Relaxed structures from a DFT study of In on Hf's site near the interface of amorphous HfO2 on amorphous InGaZn4O7

They can include metastable forms and reference structures, such as a clean host or a free molecule. Learned potentials proposed many of the starting structures, and made any amorphous part.

A periodic cell (Ga22Hf79In23O314Zn88, charge +1), relaxed in HSE06:
526
Lattice="11 11 0 -11 11 0 0 0 26.5684" pbc="T T T"
O -6.59 8.6 0.071
O 4.389 8.603 0.093
O -0.046 7.111 0.534
O 2.946 6.468 0.617
O 2.958 17.466 0.615
O -0.051 18.123 0.552
In 1.512 2.501 0.845
In 1.512 13.524 0.84
O -4.214 8.971 0.891
O 6.76 8.961 0.909
O -1.27 9.497 0.88
O -1.29 20.503 0.873
Zn 0.172 10.796 1.042
Zn 0.163 21.789 1.039
Zn -3.657 7.102 1.093
Zn -3.658 18.099 1.112
O -4.831 5.544 1.307
Zn -8.136 8.383 1.35
O -4.837 16.546 1.323
O 1.293 4.465 1.436
Zn 2.867 8.368 1.414
Zn -5.09 12.783 1.428
Zn 5.882 12.794 1.438
O -9.141 9.964 1.495
O 1.874 9.968 1.467
O -5.841 10.971 1.506
O 5.168 10.973 1.507
O 1.321 15.484 1.462
In -3 10.507 1.56
In 7.97 10.506 1.557
Zn 4.409 17.007 1.939
O -0.118 1.585 2.005
Zn 4.411 6.032 1.958
O -0.109 12.596 2.001
Zn -0.828 7.912 2.175
Zn -7.678 11.052 2.178
Zn 3.326 11.064 2.164
Zn -0.821 18.928 2.195
O -3.161 12.427 2.276
O 7.82 12.435 2.254
Zn 5.532 9.145 2.505
Zn -5.441 9.172 2.473
O -8.366 12.86 2.477
O 2.642 12.874 2.471
O -5.58 14.201 2.62
O 5.385 14.244 2.591
Ga -1.691 2.351 2.745
O -2.109 4.111 2.683
Zn -4.086 4.367 2.7
Ga -1.68 13.362 2.744
O -2.1 15.12 2.673
Zn -4.081 15.362 2.702
O -2.571 7.231 2.772
O -6.752 7.832 2.794
O -2.562 18.236 2.781
O 4.217 7.808 2.858
Zn 1.465 5.158 3.192
Zn 1.483 16.177 3.222
O 3.449 5.412 3.588
O 0.111 6.498 3.649
O 7.055 9.95 3.567
O -3.949 9.957 3.567
O 3.462 16.462 3.625
Zn 0.983 1.837 3.725
Zn 0.995 12.849 3.717
In -7.262 14.211 3.739
O 0.12 17.496 3.676
In 3.741 14.217 3.757
O -0.744 9.159 3.921
O -0.72 20.154 3.929
O -7.023 10.556 4.024
O 3.982 10.574 4.014
In -1.958 5.691 4.115
In -1.956 16.69 4.122
O 1.721 3.524 4.423
Zn -2.791 8.654 4.402
Zn 8.213 8.652 4.414
Zn -5.23 11.214 4.41
Zn 5.779 11.192 4.42
O 1.74 14.536 4.436
O -1.044 1.862 4.486
O -1.029 12.874 4.482
Ga 3.701 18.14 4.49
O -3.913 4.868 4.625
Ga 3.607 7.034 4.594
O 2.184 8.347 4.584
O -3.907 15.863 4.622
O 2.209 19.333 4.628
Zn -0.866 10.939 4.71
Zn 10.136 10.925 4.729
Ga 0.401 7.938 4.772
Ga 0.415 18.93 4.799
O 5.02 13.067 5.05
O -9.73 11.302 5.13
O 1.277 11.299 5.091
O -6.008 13.065 5.056
Ga -8.268 10.032 5.205
Ga 2.734 10.022 5.175
Zn -4.645 14.351 5.488
Zn 6.365 14.359 5.505
O -2.722 7.182 5.659
O -5.938 7.409 5.673
O 5.04 7.377 5.689
O -2.73 18.181 5.665
O -0.962 4.94 5.845
Zn 1.039 4.663 5.911
Zn 1.013 15.646 5.941
O -0.982 15.932 5.858
Zn -1.443 3.042 6.089
Zn -4.483 6.137 6.077
O -2.104 10.438 6.11
O 8.909 10.422 6.132
Zn -1.444 14.034 6.092
Zn -4.484 17.137 6.068
O 2.371 6.071 6.227
O 6.001 10.819 6.4
O -4.994 10.857 6.394
O 2.259 17.023 6.442
O 0.085 7.925 6.576
O 0.043 18.931 6.591
Ga 1.171 1.332 6.692
Ga 1.192 12.315 6.662
O -3.24 13.416 6.742
O 7.763 13.401 6.748
Zn 5.312 8.935 6.83
Zn -5.661 8.993 6.769
Zn -6.348 12.305 6.794
Zn 4.683 12.29 6.785
O 0.442 2.977 6.942
O 3.278 9.487 6.893
O -7.674 9.557 6.908
O 0.448 13.949 6.933
O -5.64 15.5 6.887
O 5.355 15.514 6.91
Ga -3.324 11.511 6.954
Ga 7.67 11.484 6.959
In -1.534 6.549 7.302
Zn -0.839 9.556 7.333
In -1.549 17.547 7.314
O 2.864 12.106 7.405
Zn -0.832 20.561 7.396
Zn 3.711 5.309 7.451
Zn 2.013 7.661 7.543
O -8.165 12.147 7.454
Zn 3.683 16.264 7.501
O 0.142 11.244 7.729
Zn 1.871 18.539 7.681
O 0.116 0.28 7.781
O -3.359 5.502 7.973
O -3.367 16.527 7.986
O -4.673 8.333 8.367
O 6.275 8.322 8.426
In 6.587 14.634 8.427
In -4.416 14.668 8.423
Ga -8.348 10.44 8.497
Ga 2.686 10.444 8.498
O -5.765 13.033 8.524
O 5.253 13 8.524
Zn 0.619 3.867 8.749
O -0.312 5.572 8.711
O -1.634 8.39 8.725
Zn 0.656 14.881 8.723
O -0.288 16.589 8.713
O 3.513 6.871 8.758
O 7.69 11.227 8.765
O -3.315 11.251 8.761
O -1.614 19.406 8.795
O 2.586 4.139 8.922
O 1.504 9.062 8.891
O 2.622 15.117 8.936
O 3.502 17.873 8.921
O 1.447 20.064 8.881
Zn 3.341 13.333 9.223
Zn -7.689 13.354 9.229
Ga 0.259 0.929 9.507
Zn -6.374 8.351 9.483
Ga 0.262 11.909 9.451
In -4.258 6.452 9.571
O -6.808 10.243 9.616
O 4.215 10.251 9.642
Zn -5.261 11.535 9.619
Zn 5.788 11.517 9.649
In -4.266 17.496 9.593
Zn 4.565 8.31 9.676
In -3.319 9.342 9.809
O 2.065 11.782 9.829
O -0.301 13.578 9.804
O -0.34 2.584 9.88
In 7.705 9.339 9.85
O -8.95 11.747 9.876
O -5.631 15.928 10.046
O 5.4 15.867 10.062
In -0.114 8.935 10.226
In 3.322 5.548 10.401
Ga -0.71 5.941 10.437
O -0.882 10.869 10.387
Zn 8.362 12.336 10.437
O -3.641 14.109 10.394
O 7.407 14.065 10.389
Ga -0.719 16.934 10.439
In -0.089 19.978 10.351
O 10.094 10.96 10.503
Zn -2.755 12.334 10.453
In 3.346 16.462 10.475
O -2.554 6.151 10.83
O -2.564 17.117 10.844
O -4.924 7.943 10.864
O 6.249 8.057 10.935
O 0.494 7.163 11.064
O -4.116 10.973 11.107
O -6.948 13.098 11.072
O 4.08 13.11 11.074
O 0.511 18.133 11.077
O 6.998 11.037 11.151
Zn -5.438 14.351 11.346
Zn 5.606 14.325 11.399
Zn -2.542 4.283 11.505
O -2.088 8.871 11.483
O -2.003 19.89 11.531
O 3.758 7.344 11.56
In -7.644 10.977 11.56
In 3.34 11.039 11.552
Zn -2.572 15.264 11.594
O -0.526 4.566 11.669
O -0.582 15.552 11.672
Zn -0.244 13.625 11.758
Zn -0.265 2.62 11.876
O -9.384 9.776 11.942
O 1.595 9.925 11.975
O 2.446 4.713 12.117
Zn 2.044 8.069 12.07
O 2.271 15.622 12.079
O 3.729 17.861 12.131
Zn 2.068 18.913 12.127
Zn -1.552 10.599 12.255
O -1.909 12.573 12.294
Zn 9.33 10.636 12.356
Zn -8.258 13.673 12.426
Zn 2.727 13.707 12.418
Zn -2.709 7.373 12.525
Ga -5.823 7.939 12.549
Zn -2.733 18.383 12.488
Ga 5.181 8.049 12.577
O -6.278 9.698 12.556
O 4.77 9.862 12.625
O 9.094 12.626 12.587
O 1.054 1.76 12.982
Zn 0.692 5.472 12.978
Zn -4.645 10.761 12.974
Zn 6.432 10.867 13.004
O 1.001 12.859 12.984
Zn 0.525 16.46 13.042
O -5.814 14.984 13.169
O 5.083 15.028 13.192
O -2.914 4.271 13.378
O 6.519 7.013 13.395
O -4.479 7.073 13.494
O -7.2 11.867 13.498
O 3.659 12.016 13.501
O -2.804 15.066 13.522
Zn -9.975 10.818 13.61
Zn 3.421 16.17 13.638
O 1.476 7.177 13.681
Zn 1.035 10.873 13.712
Zn 3.526 4.959 13.773
O -4.432 12.587 13.811
O 6.494 12.708 13.807
O -1.462 17.617 13.81
O 1.401 18.151 13.777
O -1.484 6.687 13.879
O -0.803 9.942 13.906
Ga -2.713 13.238 13.866
Zn -4.484 16.078 13.916
Zn -4.582 5.142 13.95
Ga 8.151 13.489 13.952
O -0.793 20.905 13.954
Zn -0.224 8.085 14.302
O 7.204 9.557 14.267
Zn -0.286 19.043 14.343
O 3.024 3.143 14.365
O -3.835 9.595 14.352
O 2.895 14.277 14.433
O 0.01 4.383 14.5
O 4.508 8.168 14.601
Zn 4.043 10.304 14.571
O -0.08 15.258 14.6
Zn -6.957 10.289 14.702
Hf -6.16 13.227 14.702
Hf 4.743 13.319 14.693
O -6.544 8.297 14.798
O 2.182 9.732 14.912
In 1.12 2.761 14.996
O -8.93 9.913 15.034
Hf 1.088 13.671 14.974
Hf -1.715 5.179 15.203
O -1.674 12.501 15.197
Hf -1.758 16.211 15.269
Hf 2.583 7.708 15.368
Hf -2.227 10.272 15.432
Hf 2.552 18.762 15.419
O 3.103 5.757 15.475
Hf 6.516 7.808 15.474
Hf 8.782 10.146 15.455
O 3.063 16.821 15.488
O -2.434 3.221 15.635
Hf -4.471 7.855 15.571
O 0.959 11.841 15.627
O 9.913 12.072 15.578
O -3.762 16.852 15.572
O 0.335 0.91 15.676
O -3.757 5.717 15.669
O 4.757 11.725 16.005
O 0.652 7.811 16.112
O -6.216 11.731 16.078
O -5.902 14.788 16.066
O 5.014 14.805 16.114
O -2.521 19.216 16.103
O -2.557 8.296 16.162
O -2.834 14.711 16.187
O 0.608 18.931 16.173
O 7.589 11.559 16.312
O -3.425 11.428 16.601
O -0.709 9.881 16.669
O 1.767 14.3 16.813
O 1.862 3.342 16.863
O 5.919 9.159 16.918
Hf 1.332 10.241 16.88
O -0.837 20.864 16.89
O -1.312 5.902 17.031
O 5.406 6.621 16.979
O -5.622 6.665 17.022
O -5.14 9.14 17.04
Hf -9.791 10.186 16.988
O -1.236 16.916 17.047
O 2.953 8.764 17.13
Hf 3.287 15.64 17.134
Hf 3.386 4.658 17.166
O -8.146 8.784 17.209
Hf -2.255 13.062 17.224
Hf 8.805 12.979 17.319
Hf -4.386 15.708 17.347
Hf -4.526 4.877 17.472
Hf -0.836 7.893 17.485
Hf 5.896 11.114 17.54
Hf -0.856 18.849 17.576
Hf -5.147 11.1 17.692
O -9.051 11.721 17.928
O -0.756 3.457 18.038
Hf 4.515 7.969 18.138
O 1.958 11.666 18.095
O 7.367 14.14 18.146
O -0.781 14.444 18.077
Hf -6.554 8.009 18.203
O -0.837 11.962 18.288
O -3.723 13.888 18.34
O 2.921 17.252 18.338
O -0.73 0.98 18.373
O 2.996 6.27 18.366
Hf 0.941 2.331 18.488
Hf 0.896 13.262 18.502
O -6.08 15.323 18.509
O 4.825 15.392 18.538
O 0.524 9.184 18.625
O -3.308 16.848 18.736
O -3.34 5.946 18.785
O 7.645 11.541 18.769
O 0.491 20.193 18.76
O -2.165 8.65 18.939
O 4.801 9.956 18.888
O -2.248 19.654 18.925
O -6.306 9.943 18.995
Hf -1.459 5.087 19.143
O 0.143 6.588 19.108
O -3.533 11.3 19.061
O 0.119 17.578 19.14
O 2.337 3.834 19.228
O -5.881 12.543 19.241
O 5.196 12.57 19.17
O 2.296 14.811 19.18
Hf -1.451 16.055 19.179
Hf -1.696 10.609 19.593
Hf 9.372 10.583 19.58
O 5.605 7.447 19.817
O -5.403 7.457 19.83
Hf 1.79 5.683 20.067
Hf -6.777 14.307 20.103
Hf 4.17 14.278 20.093
Hf 1.787 16.678 20.053
Hf -3.335 7.66 20.253
Hf -3.784 13.026 20.347
Hf 7.198 13.048 20.293
Hf -3.348 18.645 20.27
O -2.377 3.626 20.36
Hf 1.148 8.912 20.45
O -2.361 14.637 20.432
O 0.633 2.058 20.508
Hf 4.415 11.019 20.501
O 0.637 13.012 20.51
O 2.447 10.401 20.597
O -8.576 10.497 20.616
Hf -6.593 11.059 20.6
O 2.717 18.573 20.647
Hf 1.197 19.95 20.577
O -0.102 4.657 20.739
O 2.674 7.562 20.694
O 8.946 12.129 20.822
O -0.078 15.645 20.771
O -2.035 6.384 20.936
O -2.017 12.147 20.86
O -2.038 17.382 20.95
O -0.133 10.395 21.028
O -5.081 14.467 21.129
O 5.895 14.466 21.083
O -0.156 21.415 21.063
O 3.543 5.009 21.219
O 3.384 12.705 21.15
O -7.609 12.773 21.208
O 3.493 15.949 21.203
O -2.65 9.533 21.294
O 8.328 9.526 21.254
O 6.22 11.522 21.355
O -4.812 11.559 21.478
Hf -1.014 2.744 21.561
Hf -0.972 13.747 21.585
Hf -6.302 7.414 21.684
Hf 4.685 7.369 21.666
O 4.743 9.465 21.813
O -6.259 9.472 21.881
Hf 1.615 11.81 21.866
Hf -9.387 11.908 21.883
O -0.035 7.967 22.012
O -4.276 7.976 22.136
O 6.709 7.976 22.14
O -0.046 18.974 22.053
O 1.371 5.884 22.314
O 1.371 16.913 22.322
Hf -0.807 5.891 22.458
Hf -0.811 16.882 22.473
O -5.274 5.899 22.624
O 5.741 5.897 22.64
O 7.816 13.55 22.642
Hf -4.351 10.018 22.691
Hf 6.613 10.023 22.667
O -3.173 13.541 22.702
Hf -1.076 9.876 22.85
O 1.68 3.132 22.908
O -9.398 9.675 22.945
O 1.676 14.144 22.901
Hf -1.106 20.873 22.859
O -0.165 1.168 22.969
O 1.555 9.718 22.963
O -0.15 12.145 22.968
Hf -4.472 15.083 23.008
Hf 6.508 15.087 22.971
Hf 2.88 4.597 23.128
Hf 2.866 15.606 23.128
O -0.733 3.936 23.197
O -0.721 14.94 23.231
O -2.747 5.486 23.437
O 3.576 7.333 23.354
Hf 1.539 7.681 23.422
O 3.558 18.32 23.358
O 8.282 10.897 23.528
O -2.744 16.489 23.461
Hf 1.515 18.666 23.483
O -2.694 10.887 23.564
O -6.411 14.49 23.64
O 4.581 14.488 23.61
O -2.144 8.271 23.767
O -8.543 11.938 23.768
O 2.444 11.943 23.762
O -2.169 19.287 23.782
Hf -3.878 7.093 24.09
Hf -3.897 18.094 24.094
O 5.718 11.625 24.199
O -5.277 11.629 24.268
Hf 0.459 2.481 24.53
O -0.04 6.735 24.456
O -4.902 8.917 24.473
O 6.069 8.918 24.465
Hf 0.486 13.468 24.525
O -0.071 17.718 24.489
Hf -3.253 12.503 24.647
Hf 7.721 12.499 24.629
O -0.211 20.674 24.731
O 2.439 5.676 24.806
O -0.224 9.697 24.756
Hf 4.073 12.873 24.849
O 2.415 16.692 24.814
Zn -1.909 4.159 24.889
Hf -6.927 12.877 24.874
O 7.147 14.567 24.95
Zn -1.889 15.15 24.923
Hf -9.149 10.426 24.967
Hf 1.844 10.423 24.978
O -3.838 14.57 24.997
O -1.501 2.107 25.128
O -1.473 13.102 25.14
O -5.393 6.117 25.232
O 5.599 6.125 25.244
O 2.137 8.411 25.241
O 2.14 19.415 25.28
Hf -7.091 7.141 25.435
Hf 3.897 7.149 25.444
O 2.35 2.925 25.547
O 2.375 13.929 25.541
Hf -1.138 8.106 25.634
O -0.064 4.139 25.719
Hf -1.16 19.11 25.653
O -7.346 11.023 25.782
O 3.667 11.025 25.764
O -0.035 15.117 25.754
O -2.802 7.01 25.896
O -2.816 18.017 25.907
O 0.821 0.878 26.021
O 0.84 11.89 26.031
Hf -5.435 10.188 26.051
Hf 5.553 10.172 26.054
O -3.718 11.388 26.315
O 7.279 11.361 26.278
Zn -5.108 15.408 26.279
Zn 5.9 15.4 26.262
Hf 1.085 5.64 26.38
O -5.938 13.627 26.414
O 5.092 13.607 26.383
Hf 1.081 16.648 26.402
